Relaxed surfaces of Ti5Li11O16 (P-1)

Miller indices refer to the conventional cell with roughly a = 5.0 Å, b = 10.2 Å, c = 11.7 Å, alpha = 107.1°, beta = 90.0°, gamma = 100.0°. A slab's termination, or an adsorbate's site, needn't be the most stable one. Unless it was free, the lattice is the bulk crystal's, which may come from another functional.

A (110) slab with H added as an adsorbate (1 H, 44 Li, 64 O and 20 Ti atoms, net moment 1 μB), relaxed in r2SCAN with the first 34 atoms held:
129
Lattice="11.6628 0 0 2.8446 11.7708 0 0 0 21.1907" pbc="T T F"
O 2.292 6.278 5.999
Li 11.896 8.136 6.02
O 10.649 9.736 6.007
O 5.121 0.538 6.06
Li 9.537 2.257 6.145
O 8.256 3.815 6.076
O 11.038 6.377 6.067
O 5.216 9.807 6.091
Li 6.603 2.395 6.2
O 5.056 3.752 6.151
O 11.054 3.803 6.217
Li 6.643 5.077 6.221
Li 6.429 8.264 6.208
Li 3.822 11.151 6.231
O 11.03 0.617 6.254
Li 3.792 2.173 6.278
Li 0.875 2.308 6.268
O 2.24 3.758 6.303
O 8.255 6.565 6.343
Li 9.322 8.278 6.277
O 7.961 9.741 6.335
Li 12.332 10.762 6.323
O 7.9 0.765 6.371
Ti 3.73 4.969 6.403
Ti 9.554 5.03 6.368
Ti 12.484 5.178 6.441
O 4.997 6.55 6.373
Li 3.33 7.949 6.353
Ti 6.52 11.013 6.446
Ti 9.453 11.049 6.385
O 2.377 0.753 6.464
O 13.376 9.055 6.728
O 12.611 8.333 7.841
Ti 10.977 0.655 7.999
Ti 8.112 0.868 8.246
O 9.581 2.072 8.23
O 3.807 5.165 8.237
O 9.471 5.184 8.205
O 12.478 5.246 8.22
Ti 5.164 6.667 8.234
Ti 8.063 6.691 8.216
Li 11.023 6.674 8.216
O 6.61 7.961 8.246
O 9.548 11.141 8.226
Li 5.185 0.799 8.343
O 0.767 2.066 8.296
Li 5.244 3.641 8.317
Li 8.029 3.763 8.32
O 6.64 5.354 8.324
Li 2.164 6.751 8.313
Li 5.051 9.612 8.343
Li 11.062 9.582 8.257
O 6.47 11.095 8.292
O 12.359 11.234 8.294
Ti 2.222 0.876 8.356
O 6.741 2.229 8.433
Li 11.048 3.608 8.395
Li 2.233 3.74 8.419
O 3.823 8.039 8.449
O 9.444 8.072 8.377
Li 8.027 9.597 8.394
Li 13.978 9.592 8.44
O 3.602 11.207 8.394
O 3.62 2.171 8.473
Li 9.612 5.155 10.24
Li 12.441 5.245 10.223
O 8.216 6.696 10.218
O 11.044 0.666 10.343
O 2.378 0.808 10.306
O 8.017 0.823 10.266
Li 9.576 2.26 10.271
Li 3.788 5.1 10.345
O 5.065 6.636 10.284
O 11.065 6.818 10.314
Li 6.621 11.051 10.302
Li 12.427 11.065 10.336
O 5.206 0.902 10.449
Li 0.736 2.152 10.363
Ti 6.643 2.188 10.449
O 5.186 3.51 10.372
O 8.023 3.7 10.433
O 11.021 3.671 10.404
Li 6.594 5.232 10.371
O 2.206 6.799 10.391
Ti 3.694 7.978 10.447
Ti 9.591 8.03 10.352
Li 6.62 8.071 10.357
O 11.052 9.433 10.354
O 13.908 9.407 10.431
O 8.179 9.549 10.408
Li 9.608 11.018 10.351
Ti 3.755 2.18 10.47
O 2.369 3.687 10.464
O 5.089 9.502 10.459
Li 3.675 10.992 10.463
Ti 12.473 8.176 10.72
Ti 11.02 3.618 12.188
O 9.403 8.129 12.247
O 3.564 2.286 12.344
O 6.831 2.327 12.32
Ti 2.274 3.814 12.302
Ti 8.095 3.87 12.264
O 3.881 8.111 12.323
Ti 5.173 9.628 12.297
Ti 8.117 9.63 12.261
Li 11.24 0.604 12.422
Li 2.254 0.715 12.396
Li 8.312 0.838 12.351
Li 7.984 6.711 12.413
O 6.634 10.9 12.372
Li 5.229 0.605 12.489
O 0.777 2.392 12.506
O 9.576 2.437 12.476
Li 5.189 3.803 12.451
O 9.606 5.02 12.454
O 12.437 4.997 12.489
O 6.787 5.105 12.503
Li 5.219 6.519 12.464
Li 10.963 6.53 12.469
Li 2.257 6.574 12.543
O 12.443 8.099 12.455
Li 10.965 9.723 12.476
Li 13.952 9.702 12.492
O 3.563 5.037 12.594
O 6.649 8.327 12.613
O 3.895 10.901 12.58
O 9.358 10.883 12.612
O 12.482 11.119 12.701
H 12.415 11.161 13.661

A (110) slab (44 Li, 64 O and 20 Ti atoms), relaxed in r2SCAN with the first 34 atoms held:
128
Lattice="11.6628 0 0 2.8446 11.7708 0 0 0 21.1907" pbc="T T F"
O 2.292 6.278 5.999
Li 11.896 8.136 6.02
O 10.649 9.736 6.007
O 5.121 0.538 6.06
Li 9.537 2.257 6.145
O 8.256 3.815 6.076
O 11.038 6.377 6.067
O 5.216 9.807 6.091
Li 6.603 2.395 6.2
O 5.056 3.752 6.151
O 11.054 3.803 6.217
Li 6.643 5.077 6.221
Li 6.429 8.264 6.208
Li 3.822 11.151 6.231
O 11.03 0.617 6.254
Li 3.792 2.173 6.278
Li 0.875 2.308 6.268
O 2.24 3.758 6.303
O 8.255 6.565 6.343
Li 9.322 8.278 6.277
O 7.961 9.741 6.335
Li 12.332 10.762 6.323
O 7.9 0.765 6.371
Ti 3.73 4.969 6.403
Ti 9.554 5.03 6.368
Ti 12.484 5.178 6.441
O 4.997 6.55 6.373
Li 3.33 7.949 6.353
Ti 6.52 11.013 6.446
Ti 9.453 11.049 6.385
O 2.377 0.753 6.464
O 13.376 9.055 6.728
O 12.611 8.333 7.841
Ti 10.977 0.655 7.999
O 3.804 5.17 8.238
O 9.472 5.183 8.209
O 12.477 5.245 8.224
Ti 5.163 6.672 8.232
Ti 8.057 6.687 8.212
Li 11.034 6.677 8.213
O 6.613 7.962 8.242
Li 11.063 9.583 8.235
O 9.549 11.15 8.225
Ti 8.097 0.895 8.25
O 9.6 2.065 8.279
Li 5.243 3.65 8.316
Li 8.033 3.775 8.346
O 6.643 5.355 8.324
Li 2.163 6.756 8.317
Li 5.037 9.633 8.347
O 6.467 11.103 8.298
O 12.366 11.248 8.311
Li 5.176 0.812 8.353
Ti 2.21 0.858 8.378
O 0.721 2.041 8.386
O 6.739 2.251 8.418
Li 11.029 3.608 8.444
Li 2.232 3.752 8.437
O 3.831 8.042 8.444
O 9.449 8.074 8.363
Li 2.335 9.599 8.422
Li 8.026 9.603 8.391
O 3.606 11.211 8.378
O 3.594 2.179 8.487
O 8.217 6.713 10.209
O 2.361 0.818 10.333
O 7.98 0.849 10.25
Li 3.778 5.118 10.345
Li 9.58 5.14 10.258
Li 12.445 5.285 10.251
O 5.072 6.64 10.277
O 11.09 6.85 10.31
Ti 9.602 8.033 10.319
Li 6.635 8.08 10.342
O 11.049 9.45 10.317
Li 9.619 11.03 10.348
Li 6.629 11.06 10.304
Li 12.319 11.064 10.275
Li 9.649 2.135 10.378
O 5.169 3.536 10.371
Li 6.569 5.243 10.378
O 2.211 6.826 10.417
Ti 3.715 7.996 10.445
O 2.29 9.413 10.386
O 8.189 9.56 10.398
O 5.198 0.93 10.454
Li 0.782 2.22 10.481
Ti 3.755 2.205 10.483
Ti 6.649 2.22 10.462
O 10.997 3.645 10.473
O 2.339 3.709 10.487
O 8.008 3.721 10.457
O 5.108 9.512 10.471
Li 3.59 11.081 10.466
Ti 12.497 8.236 10.698
O 10.859 0.556 10.859
O 12.938 11.603 11.971
O 9.434 8.139 12.232
Ti 8.136 9.651 12.25
Li 8.476 0.942 12.346
O 6.815 2.34 12.321
Ti 10.991 3.713 12.256
Ti 2.258 3.862 12.327
Ti 8.082 3.922 12.293
O 3.911 8.126 12.325
Ti 5.203 9.613 12.311
Li 2.489 0.616 12.419
O 3.558 2.328 12.352
O 9.571 5.133 12.393
Li 10.935 6.583 12.429
Li 8.016 6.72 12.418
O 12.445 8.275 12.443
Li 13.986 9.895 12.377
O 6.694 10.923 12.361
Li 5.384 0.63 12.486
Li 5.168 3.812 12.474
O 6.755 5.137 12.545
O 12.42 5.088 12.48
Li 5.198 6.487 12.495
Li 10.835 9.513 12.469
O 0.775 2.515 12.629
O 3.556 5.077 12.621
Li 2.273 6.635 12.551
O 6.692 8.356 12.638
O 9.44 10.856 12.605
Li 11.572 0.757 12.675
O 9.52 2.613 12.698
O 4.006 10.926 12.687
